Relaxed structures from a DFT study of interstitial Ni inside the layer in free-standing monolayer 2H-MoSe2

They can include metastable forms and reference structures, such as a clean host or a free molecule. Learned potentials proposed many of the starting structures, and made any amorphous part.

A slab (Mo36NiSe72, charge -2), relaxed in r2SCAN+rVV10:
109
Lattice="19.822 0 0 -9.911 17.1663 0 0 0 19" pbc="T T F"
Se 0.153 1.996 7.724
Se 16.368 1.993 7.722
Se 8.259 16.039 7.723
Se -1.649 4.958 7.792
Se -8.094 16.12 7.792
Se 4.793 16.118 7.793
Se 3.361 1.901 7.914
Se 13.161 1.9 7.913
Se 1.675 4.821 7.914
Se 11.554 4.775 7.95
Se 14.849 4.821 7.913
Se -3.311 7.691 7.935
Se 0.013 7.69 7.936
Se -6.558 13.314 7.935
Se 3.259 13.313 7.937
Se 6.574 13.308 7.913
Se 9.948 13.309 7.913
Se -4.896 16.193 7.936
Se 1.596 16.192 7.937
Se 6.626 1.905 7.954
Se 9.896 1.905 7.954
Se 4.968 4.775 7.951
Se 8.261 4.771 7.967
Se 3.312 7.646 7.954
Se 6.611 7.629 7.967
Se 9.912 7.629 7.967
Se 13.211 7.647 7.954
Se -4.943 10.497 7.951
Se -1.649 10.511 7.953
Se 1.644 10.497 7.952
Se 4.946 10.478 7.954
Se 8.261 10.479 7.95
Se 11.576 10.478 7.954
Se -3.284 13.343 7.953
Se -0.015 13.342 7.954
Se -1.65 16.202 7.952
Ni 18.172 0.954 8.559
Mo -1.653 3.131 9.434
Mo -9.676 17.031 9.434
Mo 6.375 17.032 9.434
Mo 1.693 2.885 9.527
Mo 14.829 2.884 9.526
Mo 8.261 14.26 9.526
Mo 4.971 2.861 9.597
Mo 8.261 2.861 9.619
Mo 11.551 2.861 9.596
Mo 3.312 5.735 9.597
Mo 6.606 5.721 9.619
Mo 9.917 5.721 9.619
Mo 13.211 5.735 9.595
Mo -3.277 5.767 9.558
Mo -0.021 5.766 9.558
Mo -4.957 8.606 9.61
Mo -1.65 8.612 9.603
Mo 1.658 8.605 9.611
Mo 4.957 8.584 9.619
Mo 8.261 8.588 9.619
Mo 11.566 8.585 9.618
Mo -6.588 11.432 9.61
Mo -3.299 11.446 9.617
Mo 0 11.446 9.618
Mo 3.289 11.43 9.611
Mo 6.602 11.434 9.596
Mo 9.921 11.434 9.595
Mo -8.206 14.305 9.558
Mo -4.929 14.292 9.603
Mo -1.65 14.303 9.618
Mo 1.629 14.292 9.603
Mo 4.908 14.304 9.559
Mo -6.579 17.125 9.558
Mo 3.28 17.125 9.559
Mo -3.282 17.16 9.611
Mo -0.019 17.16 9.611
Se -0.039 1.885 11.03
Se 16.557 1.885 11.032
Se 8.26 16.257 11.032
Se 3.284 1.896 11.211
Se 13.238 1.896 11.21
Se 1.633 4.757 11.211
Se 14.891 4.757 11.21
Se -3.302 7.639 11.248
Se 0.002 7.638 11.248
Se -6.598 13.348 11.248
Se 3.299 13.347 11.249
Se 6.61 13.377 11.21
Se 9.914 13.377 11.21
Se -4.947 16.21 11.248
Se 1.646 16.21 11.248
Se 6.604 1.905 11.268
Se 9.919 1.905 11.267
Se -1.65 4.825 11.251
Se 4.945 4.762 11.261
Se 8.262 4.769 11.275
Se 11.579 4.762 11.26
Se 3.3 7.627 11.268
Se 6.609 7.631 11.275
Se 9.914 7.631 11.274
Se 13.223 7.627 11.266
Se -4.949 10.494 11.277
Se -1.65 10.495 11.275
Se 1.649 10.493 11.278
Se 4.958 10.497 11.267
Se 8.262 10.507 11.26
Se 11.565 10.498 11.266
Se -3.298 13.35 11.275
Se -0.002 13.35 11.276
Se -8.209 16.186 11.251
Se -1.65 16.208 11.277
Se 4.909 16.185 11.252

A slab (Mo36NiSe72, charge -2, net moment 2 μB), relaxed in HSE06:
109
Lattice="19.6876 0 0 -9.8438 17.05 0 0 0 19" pbc="T T F"
Se 0.158 1.987 7.732
Se 16.248 1.987 7.732
Se 8.204 15.919 7.731
Se -1.64 4.95 7.783
Se -8.018 15.996 7.783
Se 4.737 15.996 7.783
Se 3.34 1.883 7.916
Se 13.067 1.883 7.916
Se 1.66 4.793 7.916
Se 14.746 4.792 7.916
Se -3.292 7.65 7.937
Se 0.011 7.65 7.937
Se -6.505 13.215 7.936
Se 3.224 13.215 7.936
Se 6.524 13.216 7.916
Se 9.883 13.216 7.916
Se -4.853 16.076 7.936
Se 1.573 16.076 7.936
Se 6.582 1.891 7.958
Se 9.825 1.891 7.958
Se 4.932 4.742 7.96
Se 8.203 4.738 7.973
Se 11.474 4.742 7.96
Se 3.288 7.596 7.958
Se 6.564 7.577 7.973
Se 9.843 7.577 7.974
Se 13.118 7.596 7.958
Se -4.911 10.426 7.958
Se -1.64 10.443 7.955
Se 1.63 10.426 7.958
Se 4.91 10.404 7.958
Se 8.203 10.408 7.96
Se 11.497 10.404 7.958
Se -3.26 13.249 7.955
Se -0.02 13.249 7.955
Se -1.64 16.09 7.958
Ni 18.047 0.947 8.506
Mo -1.64 3.133 9.418
Mo -9.591 16.904 9.418
Mo 6.31 16.904 9.418
Mo 1.687 2.868 9.522
Mo 14.72 2.868 9.522
Mo 8.203 14.155 9.522
Mo 4.938 2.834 9.594
Mo 8.203 2.839 9.618
Mo 11.468 2.834 9.594
Mo -3.258 5.746 9.551
Mo -0.023 5.746 9.551
Mo 3.283 5.701 9.594
Mo 6.562 5.683 9.619
Mo 9.844 5.683 9.619
Mo 13.123 5.701 9.594
Mo -4.926 8.546 9.608
Mo 1.645 8.546 9.608
Mo 4.92 8.526 9.618
Mo 8.203 8.525 9.619
Mo 11.487 8.526 9.618
Mo -1.64 8.561 9.599
Mo -6.546 11.352 9.608
Mo -3.274 11.37 9.616
Mo -0.006 11.37 9.616
Mo 3.265 11.352 9.608
Mo 6.548 11.356 9.594
Mo 9.858 11.356 9.594
Mo -8.137 14.197 9.551
Mo -4.89 14.19 9.599
Mo -1.64 14.201 9.616
Mo 1.609 14.19 9.599
Mo 4.856 14.197 9.551
Mo -6.52 16.998 9.551
Mo -3.26 17.043 9.608
Mo -0.02 17.043 9.608
Mo 3.239 16.998 9.551
Se -0.05 1.866 10.996
Se 16.456 1.865 10.996
Se 8.204 16.16 10.995
Se 3.26 1.875 11.198
Se 13.147 1.875 11.198
Se 1.613 4.727 11.198
Se 4.906 4.727 11.249
Se 11.501 4.727 11.249
Se 14.794 4.727 11.198
Se -1.64 4.804 11.233
Se -3.28 7.593 11.24
Se -0.001 7.593 11.24
Se 8.203 10.438 11.249
Se -6.549 13.254 11.24
Se 3.268 13.254 11.24
Se 6.557 13.29 11.198
Se 9.85 13.29 11.198
Se -8.144 16.068 11.233
Se -4.909 16.094 11.24
Se 1.628 16.094 11.24
Se 4.863 16.068 11.233
Se 6.558 1.89 11.26
Se 9.849 1.89 11.26
Se 8.203 4.734 11.268
Se 3.275 7.576 11.26
Se 6.561 7.578 11.268
Se 9.846 7.578 11.268
Se 13.132 7.576 11.26
Se -4.916 10.422 11.268
Se -1.64 10.426 11.269
Se 1.635 10.422 11.268
Se 4.921 10.426 11.26
Se 11.486 10.426 11.26
Se -3.276 13.258 11.269
Se -0.005 13.258 11.269
Se -1.64 16.096 11.268

A slab (Mo36NiSe72, charge -2), relaxed in HSE06:
109
Lattice="19.6876 0 0 -9.8438 17.05 0 0 0 19" pbc="T T F"
Se 0.153 1.99 7.734
Se 16.25 1.99 7.73
Se 8.202 15.917 7.737
Se -1.644 4.948 7.785
Se -8.021 15.997 7.783
Se 4.735 15.998 7.783
Se 3.339 1.882 7.916
Se 13.064 1.885 7.914
Se 1.659 4.79 7.917
Se 14.741 4.788 7.915
Se -3.295 7.646 7.937
Se 0.009 7.647 7.938
Se -6.506 13.214 7.939
Se 3.222 13.215 7.938
Se 6.519 13.217 7.92
Se 9.884 13.216 7.921
Se -4.856 16.074 7.937
Se 1.572 16.076 7.936
Se 6.58 1.891 7.958
Se 9.823 1.891 7.957
Se 4.93 4.742 7.96
Se 8.2 4.739 7.973
Se 11.47 4.743 7.959
Se 3.285 7.595 7.96
Se 6.561 7.578 7.975
Se 9.839 7.578 7.975
Se 13.116 7.595 7.959
Se -4.913 10.423 7.959
Se -1.642 10.44 7.956
Se 1.627 10.424 7.959
Se 4.907 10.404 7.961
Se 8.201 10.41 7.963
Se 11.495 10.404 7.961
Se -3.262 13.247 7.955
Se -0.022 13.247 7.955
Se -1.642 16.089 7.957
Ni 18.047 0.94 8.513
Mo -1.639 3.127 9.414
Mo -9.588 16.899 9.427
Mo 6.31 16.897 9.421
Mo 1.684 2.866 9.522
Mo 14.723 2.863 9.519
Mo -3.267 5.738 9.55
Mo 8.202 14.149 9.528
Mo 3.238 17.006 9.549
Mo 4.936 2.834 9.594
Mo 8.202 2.84 9.617
Mo 11.467 2.835 9.593
Mo -0.026 5.742 9.551
Mo 3.281 5.7 9.595
Mo 6.56 5.683 9.62
Mo 9.841 5.683 9.619
Mo 13.121 5.698 9.594
Mo -4.929 8.543 9.609
Mo 1.642 8.544 9.61
Mo 4.917 8.525 9.62
Mo 8.201 8.526 9.621
Mo 11.485 8.524 9.619
Mo -1.643 8.556 9.6
Mo -6.547 11.35 9.61
Mo -3.276 11.368 9.617
Mo -0.009 11.368 9.617
Mo 3.262 11.351 9.61
Mo 6.544 11.356 9.597
Mo 9.858 11.355 9.598
Mo -8.133 14.203 9.554
Mo -4.89 14.188 9.6
Mo -1.642 14.199 9.616
Mo 1.607 14.189 9.599
Mo 4.848 14.203 9.553
Mo -6.523 16.997 9.552
Mo -3.261 17.042 9.607
Mo -0.022 17.043 9.607
Se -0.049 1.862 10.999
Se 16.457 1.861 10.993
Se 8.204 16.156 11.004
Se 3.259 1.874 11.199
Se 13.146 1.878 11.197
Se 1.611 4.724 11.199
Se 4.904 4.726 11.25
Se 11.497 4.727 11.249
Se 14.789 4.72 11.197
Se -1.645 4.797 11.23
Se -3.283 7.587 11.239
Se -0.004 7.589 11.241
Se -6.547 13.253 11.242
Se 3.263 13.254 11.242
Se 6.55 13.29 11.202
Se 9.852 13.289 11.203
Se -8.141 16.068 11.24
Se -4.909 16.093 11.239
Se 1.627 16.096 11.237
Se 4.859 16.072 11.235
Se 6.557 1.889 11.259
Se 9.847 1.89 11.258
Se 8.201 4.734 11.268
Se 3.272 7.574 11.262
Se 6.558 7.578 11.27
Se 9.843 7.578 11.269
Se 13.129 7.573 11.261
Se -4.917 10.419 11.269
Se -1.643 10.422 11.269
Se 1.632 10.421 11.269
Se 4.917 10.425 11.263
Se 8.201 10.439 11.252
Se 11.485 10.424 11.262
Se -3.276 13.256 11.269
Se -0.007 13.257 11.269
Se -1.641 16.096 11.267

A slab (Mo36NiSe72), relaxed in HSE06:
109
Lattice="19.6876 0 0 -9.8438 17.05 0 0 0 19" pbc="T T F"
Se 6.559 1.895 7.34
Se 9.845 1.895 7.332
Se 13.131 1.895 7.34
Se -1.64 4.728 7.349
Se 4.921 4.731 7.34
Se 8.203 4.735 7.331
Se 11.486 4.736 7.331
Se 14.767 4.732 7.34
Se -3.281 7.577 7.331
Se 0 7.571 7.336
Se 3.281 7.576 7.331
Se 6.563 7.577 7.331
Se 9.844 7.578 7.331
Se 13.124 7.578 7.331
Se -4.923 10.421 7.332
Se -1.641 10.42 7.331
Se 1.641 10.419 7.33
Se 4.922 10.42 7.331
Se 8.206 10.422 7.339
Se 11.481 10.423 7.34
Se -3.286 13.265 7.337
Se 0 13.262 7.33
Se 3.287 13.264 7.336
Se 6.569 13.266 7.349
Se -1.641 16.103 7.332
Se 1.643 16.103 7.332
Se 0.001 1.869 7.409
Se 3.278 1.892 7.362
Se 16.411 1.892 7.362
Se 1.64 4.727 7.35
Se -6.569 13.266 7.35
Se 9.845 13.265 7.362
Se -8.224 16.115 7.409
Se -4.93 16.106 7.351
Se 4.931 16.106 7.351
Se 8.225 16.115 7.409
Mo 3.298 0.011 9.021
Mo 6.57 0 8.989
Mo 9.845 -0.001 8.981
Mo 13.119 0 8.989
Mo 16.391 0.011 9.02
Mo 4.926 2.843 9
Mo 8.206 2.842 8.983
Mo 11.484 2.843 8.983
Mo 14.764 2.844 9
Mo 1.66 2.85 9.02
Mo 18.03 2.851 9.02
Mo -3.284 5.69 8.988
Mo 0 5.685 8.996
Mo 3.285 5.689 8.988
Mo 6.565 5.684 8.983
Mo 9.844 5.683 8.98
Mo 13.124 5.685 8.983
Mo -4.921 8.525 8.981
Mo -1.641 8.526 8.982
Mo 1.641 8.526 8.982
Mo 4.922 8.525 8.98
Mo 8.203 8.522 8.983
Mo 11.484 8.523 8.983
Mo -6.559 11.36 8.989
Mo -3.281 11.366 8.982
Mo 0 11.367 8.98
Mo 3.28 11.366 8.981
Mo 6.559 11.36 8.988
Mo 9.843 11.362 9
Mo -4.92 14.207 8.997
Mo -1.639 14.208 8.982
Mo 1.64 14.208 8.982
Mo 4.921 14.207 8.996
Mo 8.204 14.187 9.02
Mo 11.484 14.188 9.02
Mo 0 -0.001 9.076
Se 6.575 1.895 10.64
Se 9.845 1.894 10.632
Se 13.116 1.895 10.639
Se 4.929 4.745 10.639
Se 8.206 4.737 10.632
Se 11.483 4.737 10.632
Se 14.76 4.746 10.639
Se -3.283 7.586 10.634
Se 0 7.586 10.635
Se 3.283 7.585 10.634
Se 6.562 7.577 10.631
Se 9.844 7.575 10.632
Se 13.125 7.578 10.631
Se -4.916 10.414 10.634
Se -1.639 10.42 10.631
Se 1.639 10.42 10.631
Se 4.916 10.414 10.633
Se 8.198 10.409 10.639
Se 11.489 10.409 10.639
Se -3.273 13.257 10.636
Se 0.001 13.259 10.631
Se 3.274 13.257 10.636
Se -1.632 16.101 10.634
Se 1.634 16.1 10.634
Se 3.299 1.904 10.668
Se 16.391 1.904 10.667
Se 0 2.007 10.729
Se -1.652 4.762 10.65
Se 1.652 4.762 10.65
Se -6.546 13.238 10.651
Se 6.546 13.237 10.65
Se 9.844 13.241 10.667
Se -8.106 16.046 10.729
Se 8.106 16.045 10.73
Se -4.894 16.1 10.651
Se 4.895 16.1 10.65
Ni 0 0 11.67

A slab (Mo36NiSe72, charge +2), relaxed in HSE06:
109
Lattice="19.6876 0 0 -9.8438 17.05 0 0 0 19" pbc="T T F"
Se 0.082 1.942 7.787
Se 16.325 1.942 7.787
Se -1.64 4.929 7.752
Se -8.036 16.006 7.752
Se 4.755 16.006 7.752
Se 8.203 16.008 7.787
Se 3.33 1.896 7.871
Se 6.583 1.898 7.891
Se 9.824 1.898 7.891
Se 13.077 1.896 7.871
Se 4.938 4.745 7.897
Se 8.204 4.742 7.899
Se 11.469 4.745 7.897
Se 1.666 4.777 7.871
Se 14.741 4.777 7.871
Se -3.299 7.628 7.889
Se 0.018 7.628 7.889
Se 3.295 7.593 7.891
Se 6.568 7.575 7.899
Se 9.839 7.575 7.899
Se 13.112 7.593 7.891
Se -4.916 10.422 7.893
Se -1.64 10.434 7.893
Se 1.636 10.422 7.893
Se 4.916 10.4 7.891
Se 8.203 10.401 7.897
Se 11.491 10.4 7.891
Se -6.528 13.22 7.889
Se 3.247 13.22 7.89
Se 6.54 13.219 7.871
Se 9.867 13.219 7.871
Se -3.269 13.254 7.893
Se -0.012 13.254 7.893
Se -4.869 16.093 7.89
Se -1.64 16.097 7.893
Se 1.588 16.093 7.89
Ni 18.048 0.947 8.979
Mo 6.585 0.006 9.549
Mo 9.822 0.006 9.549
Mo 4.94 2.837 9.541
Mo 11.467 2.837 9.541
Mo 1.69 2.87 9.501
Mo 14.717 2.87 9.501
Mo -1.64 3.197 9.455
Mo -3.273 5.71 9.518
Mo -0.008 5.71 9.518
Mo 3.286 5.701 9.541
Mo 13.121 5.701 9.541
Mo -1.64 8.547 9.544
Mo 1.657 8.541 9.549
Mo 14.75 8.541 9.549
Mo 3.276 11.345 9.549
Mo 13.131 11.345 9.549
Mo 6.55 11.354 9.541
Mo 9.857 11.354 9.541
Mo -8.176 14.202 9.518
Mo -4.903 14.197 9.544
Mo 1.622 14.197 9.544
Mo 4.895 14.202 9.518
Mo 8.204 14.152 9.501
Mo -9.536 16.872 9.455
Mo 6.255 16.872 9.455
Mo -6.543 17.03 9.518
Mo 3.263 17.03 9.518
Mo 8.204 2.849 9.553
Mo 6.569 5.687 9.554
Mo 9.838 5.687 9.554
Mo 4.929 8.521 9.553
Mo 8.204 8.518 9.554
Mo 11.478 8.521 9.553
Mo -3.279 11.368 9.552
Mo -0.002 11.368 9.552
Mo -1.64 14.206 9.552
Se -0.026 1.879 11.008
Se 16.433 1.879 11.008
Se 8.204 16.132 11.009
Se 3.286 1.893 11.172
Se 6.57 1.898 11.206
Se 9.837 1.898 11.206
Se 13.121 1.893 11.172
Se 1.642 4.741 11.172
Se 4.925 4.737 11.196
Se 8.204 4.741 11.21
Se 11.483 4.737 11.196
Se 14.765 4.741 11.172
Se -1.64 4.849 11.248
Se -3.292 7.599 11.187
Se 0.011 7.599 11.187
Se 3.288 7.582 11.206
Se 6.567 7.575 11.21
Se 9.84 7.575 11.21
Se 13.119 7.582 11.206
Se -4.919 10.421 11.209
Se -1.64 10.425 11.207
Se 1.638 10.421 11.209
Se 4.922 10.411 11.206
Se 8.204 10.417 11.196
Se 11.485 10.411 11.206
Se -6.549 13.241 11.187
Se 3.269 13.241 11.187
Se -3.276 13.258 11.207
Se -0.004 13.258 11.208
Se 6.56 13.257 11.172
Se 9.847 13.257 11.172
Se -8.105 16.046 11.248
Se 4.824 16.046 11.248
Se -4.898 16.102 11.187
Se -1.64 16.1 11.209
Se 1.617 16.101 11.187

A slab (Mo36NiSe72, charge +1, net moment 1 μB), relaxed in HSE06:
109
Lattice="19.6876 0 0 -9.8438 17.05 0 0 0 19" pbc="T T F"
Se 0.186 2.003 7.711
Se 16.221 2.003 7.711
Se 8.204 15.887 7.711
Se -1.64 4.926 7.811
Se -8.039 16.008 7.811
Se 4.758 16.008 7.811
Se 3.353 1.891 7.916
Se 13.054 1.892 7.916
Se 1.674 4.8 7.917
Se 14.733 4.8 7.917
Se -3.297 7.639 7.948
Se 0.016 7.64 7.948
Se -6.517 13.216 7.948
Se 3.236 13.217 7.948
Se 6.524 13.2 7.917
Se 9.883 13.2 7.917
Se -4.86 16.085 7.948
Se 1.58 16.085 7.948
Se 6.584 1.895 7.968
Se 9.823 1.896 7.968
Se 4.943 4.748 7.969
Se 8.204 4.738 7.983
Se 11.464 4.748 7.969
Se 3.293 7.596 7.968
Se 6.564 7.577 7.983
Se 9.843 7.577 7.983
Se 13.114 7.596 7.968
Se -4.912 10.425 7.97
Se -1.64 10.436 7.97
Se 1.632 10.425 7.97
Se 4.912 10.4 7.968
Se 8.204 10.395 7.969
Se 11.495 10.4 7.968
Se -3.267 13.253 7.97
Se -0.014 13.253 7.97
Se -1.64 16.092 7.97
Ni 18.047 0.947 8.495
Mo -1.641 3.07 9.404
Mo -9.646 16.936 9.405
Mo 6.365 16.936 9.404
Mo 1.698 2.875 9.522
Mo 14.708 2.875 9.522
Mo 8.203 14.142 9.522
Mo 6.581 0.001 9.622
Mo 9.826 0.001 9.622
Mo 4.938 2.839 9.607
Mo 8.203 2.841 9.633
Mo 11.469 2.839 9.607
Mo -3.272 5.722 9.561
Mo -0.008 5.722 9.561
Mo 3.287 5.698 9.607
Mo 6.569 5.687 9.634
Mo 9.838 5.687 9.634
Mo 13.12 5.698 9.607
Mo -4.932 8.54 9.622
Mo -1.64 8.542 9.612
Mo 1.651 8.54 9.622
Mo 4.921 8.526 9.633
Mo 8.203 8.518 9.634
Mo 11.486 8.525 9.633
Mo -6.554 11.35 9.622
Mo 3.273 11.35 9.622
Mo -3.276 11.369 9.63
Mo -0.005 11.37 9.63
Mo 6.553 11.354 9.607
Mo 9.854 11.355 9.607
Mo -8.166 14.196 9.561
Mo -4.906 14.2 9.612
Mo -1.64 14.203 9.63
Mo 1.626 14.199 9.612
Mo 4.885 14.196 9.561
Mo -6.533 17.023 9.561
Mo 3.253 17.024 9.561
Se -0.031 1.876 11.007
Se 16.438 1.876 11.007
Se 8.204 16.139 11.007
Se 3.26 1.886 11.214
Se 13.147 1.886 11.214
Se 1.623 4.721 11.214
Se 14.784 4.721 11.214
Se -1.64 4.765 11.224
Se 6.567 13.284 11.214
Se 9.84 13.284 11.214
Se -8.178 16.088 11.224
Se 4.897 16.088 11.224
Se 6.557 1.894 11.278
Se 9.849 1.894 11.278
Se 4.914 4.731 11.267
Se 8.204 4.734 11.289
Se 11.493 4.731 11.267
Se -3.284 7.578 11.252
Se 0.003 7.578 11.252
Se 3.279 7.573 11.278
Se 6.561 7.579 11.289
Se 9.846 7.579 11.289
Se 13.128 7.573 11.278
Se -4.918 10.421 11.283
Se -1.64 10.417 11.282
Se 1.637 10.421 11.283
Se 4.925 10.424 11.278
Se 8.204 10.428 11.267
Se 11.482 10.424 11.279
Se -6.563 13.259 11.252
Se -3.283 13.262 11.282
Se 0.003 13.262 11.282
Se 3.283 13.259 11.252
Se -4.92 16.105 11.252
Se -1.64 16.099 11.283
Se 1.64 16.105 11.252

A slab (Mo36NiSe72, charge +1, net moment 1 μB), relaxed in HSE06:
109
Lattice="19.6876 0 0 -9.8438 17.05 0 0 0 19" pbc="T T F"
Se 0.143 1.976 7.744
Se 16.265 1.977 7.744
Se 8.204 15.938 7.744
Se -1.64 4.938 7.783
Se -8.028 16.002 7.783
Se 4.748 16.002 7.783
Se 3.346 1.895 7.898
Se 6.586 1.896 7.937
Se 9.821 1.896 7.937
Se 13.061 1.895 7.898
Se 4.941 4.747 7.941
Se 8.203 4.741 7.95
Se 11.466 4.747 7.94
Se 1.673 4.791 7.898
Se 14.734 4.791 7.898
Se -3.298 7.637 7.925
Se 0.017 7.636 7.925
Se 3.295 7.597 7.937
Se 6.567 7.575 7.95
Se 9.84 7.575 7.95
Se 13.112 7.597 7.937
Se -4.915 10.423 7.939
Se -1.64 10.437 7.939
Se 1.634 10.423 7.939
Se 4.912 10.398 7.937
Se 8.204 10.398 7.94
Se 11.495 10.399 7.937
Se -6.52 13.217 7.925
Se 3.239 13.217 7.925
Se 6.531 13.205 7.898
Se 9.876 13.206 7.898
Se -3.266 13.252 7.939
Se -0.015 13.252 7.939
Se -4.862 16.088 7.925
Se -1.64 16.095 7.939
Se 1.582 16.088 7.925
Ni 18.047 0.947 8.712
Mo -1.64 3.142 9.432
Mo -9.583 16.9 9.432
Mo 6.303 16.9 9.432
Mo 1.696 2.873 9.512
Mo 14.711 2.873 9.512
Mo -3.274 5.717 9.542
Mo -0.007 5.717 9.542
Mo 8.204 14.145 9.512
Mo -8.17 14.197 9.543
Mo 4.889 14.197 9.542
Mo -6.536 17.027 9.543
Mo 3.256 17.027 9.542
Mo 6.582 0.003 9.592
Mo 9.825 0.003 9.592
Mo 4.941 2.837 9.58
Mo 8.203 2.847 9.6
Mo 11.466 2.837 9.579
Mo 3.287 5.702 9.579
Mo 6.567 5.686 9.601
Mo 9.84 5.686 9.601
Mo 13.12 5.702 9.579
Mo -1.64 8.547 9.584
Mo 1.653 8.54 9.592
Mo 4.927 8.522 9.6
Mo 8.203 8.52 9.601
Mo 11.48 8.522 9.6
Mo 14.754 8.54 9.592
Mo 3.275 11.348 9.592
Mo 13.132 11.348 9.592
Mo -3.278 11.368 9.598
Mo -0.002 11.368 9.598
Mo 6.549 11.353 9.579
Mo 9.858 11.353 9.58
Mo -4.902 14.197 9.584
Mo -1.64 14.205 9.598
Mo 1.622 14.197 9.584
Se -0.03 1.877 11.002
Se 16.437 1.877 11.002
Se 8.203 16.138 11.002
Se 3.272 1.891 11.196
Se 6.565 1.896 11.249
Se 9.842 1.896 11.249
Se 13.135 1.891 11.196
Se 1.633 4.73 11.196
Se 4.917 4.733 11.237
Se 11.489 4.733 11.237
Se 14.774 4.729 11.195
Se -1.64 4.808 11.239
Se -3.287 7.587 11.225
Se 0.006 7.587 11.224
Se 3.284 7.579 11.249
Se 13.123 7.579 11.249
Se 4.922 10.417 11.249
Se 8.203 10.425 11.237
Se 11.485 10.417 11.249
Se -6.557 13.251 11.225
Se 3.276 13.251 11.225
Se 6.565 13.271 11.196
Se 9.842 13.271 11.196
Se -8.14 16.066 11.239
Se -4.911 16.103 11.225
Se 1.63 16.103 11.225
Se 4.86 16.067 11.239
Se 8.203 4.738 11.256
Se 6.565 7.577 11.256
Se 9.842 7.577 11.256
Se -4.919 10.421 11.252
Se -1.64 10.422 11.251
Se 1.639 10.421 11.252
Se -3.279 13.26 11.251
Se -0.002 13.26 11.251
Se -1.64 16.1 11.252

A slab (Mo36NiSe72), relaxed in HSE06:
109
Lattice="19.6876 0 0 -9.8438 17.05 0 0 0 19" pbc="T T F"
Se 0.187 2.002 7.712
Se 16.221 2.003 7.712
Se 8.204 15.887 7.712
Se -1.64 4.926 7.815
Se -8.038 16.008 7.815
Se 4.758 16.008 7.815
Se 3.355 1.894 7.918
Se 13.052 1.894 7.919
Se 1.678 4.799 7.918
Se 14.729 4.799 7.919
Se -3.295 7.638 7.95
Se 0.014 7.638 7.95
Se -6.517 13.219 7.95
Se 3.236 13.219 7.95
Se 6.526 13.197 7.919
Se 9.881 13.197 7.919
Se -4.862 16.085 7.95
Se 1.582 16.085 7.95
Se 6.587 1.895 7.97
Se 9.82 1.895 7.97
Se 4.942 4.747 7.971
Se 8.204 4.74 7.986
Se 11.465 4.747 7.971
Se 3.294 7.598 7.97
Se 6.567 7.576 7.986
Se 9.84 7.576 7.986
Se 13.113 7.598 7.97
Se -4.914 10.424 7.973
Se -1.64 10.437 7.971
Se 1.634 10.424 7.973
Se 4.911 10.399 7.97
Se 8.204 10.397 7.971
Se 11.496 10.399 7.97
Se -3.265 13.252 7.971
Se -0.015 13.252 7.971
Se -1.64 16.094 7.973
Ni 18.047 0.947 8.493
Mo -1.64 3.067 9.405
Mo -9.648 16.937 9.406
Mo 6.368 16.937 9.406
Mo 1.696 2.873 9.522
Mo 14.711 2.873 9.522
Mo 8.204 14.145 9.522
Mo 6.578 0 9.622
Mo 9.829 0 9.622
Mo 4.941 2.838 9.607
Mo 8.204 2.844 9.633
Mo 11.466 2.838 9.607
Mo -3.276 5.721 9.561
Mo -0.005 5.72 9.561
Mo 3.288 5.701 9.607
Mo 6.566 5.685 9.635
Mo 9.841 5.685 9.635
Mo 13.119 5.701 9.607
Mo -4.929 8.538 9.622
Mo -1.64 8.545 9.612
Mo 1.649 8.538 9.622
Mo 4.924 8.524 9.633
Mo 8.204 8.521 9.635
Mo 11.483 8.524 9.633
Mo -6.555 11.353 9.622
Mo -3.278 11.368 9.63
Mo -0.003 11.368 9.63
Mo 3.274 11.353 9.622
Mo 6.55 11.352 9.607
Mo 9.857 11.352 9.607
Mo -8.168 14.194 9.561
Mo -4.904 14.198 9.612
Mo -1.64 14.205 9.63
Mo 1.624 14.198 9.612
Mo 4.888 14.194 9.561
Mo -6.533 17.027 9.561
Mo 3.252 17.027 9.561
Se -0.032 1.876 11.008
Se 16.439 1.876 11.008
Se 8.204 16.14 11.008
Se 3.261 1.889 11.213
Se 13.146 1.889 11.213
Se 1.626 4.721 11.213
Se 14.781 4.721 11.213
Se -1.64 4.766 11.221
Se 6.569 13.282 11.213
Se 9.838 13.282 11.213
Se -8.177 16.088 11.221
Se 4.897 16.088 11.221
Se 6.56 1.893 11.277
Se 9.847 1.893 11.277
Se 4.913 4.73 11.267
Se 8.203 4.736 11.288
Se 11.494 4.73 11.267
Se -3.282 7.577 11.251
Se 0.001 7.576 11.251
Se 3.279 7.576 11.278
Se 6.563 7.578 11.288
Se 9.844 7.578 11.288
Se 13.128 7.576 11.278
Se -4.92 10.42 11.282
Se -1.64 10.419 11.281
Se 1.639 10.42 11.282
Se 4.923 10.423 11.278
Se 8.204 10.431 11.267
Se 11.484 10.423 11.278
Se -6.564 13.261 11.251
Se -3.282 13.261 11.281
Se 0.001 13.261 11.281
Se 3.283 13.261 11.251
Se -4.922 16.104 11.251
Se -1.64 16.101 11.282
Se 1.642 16.104 11.251
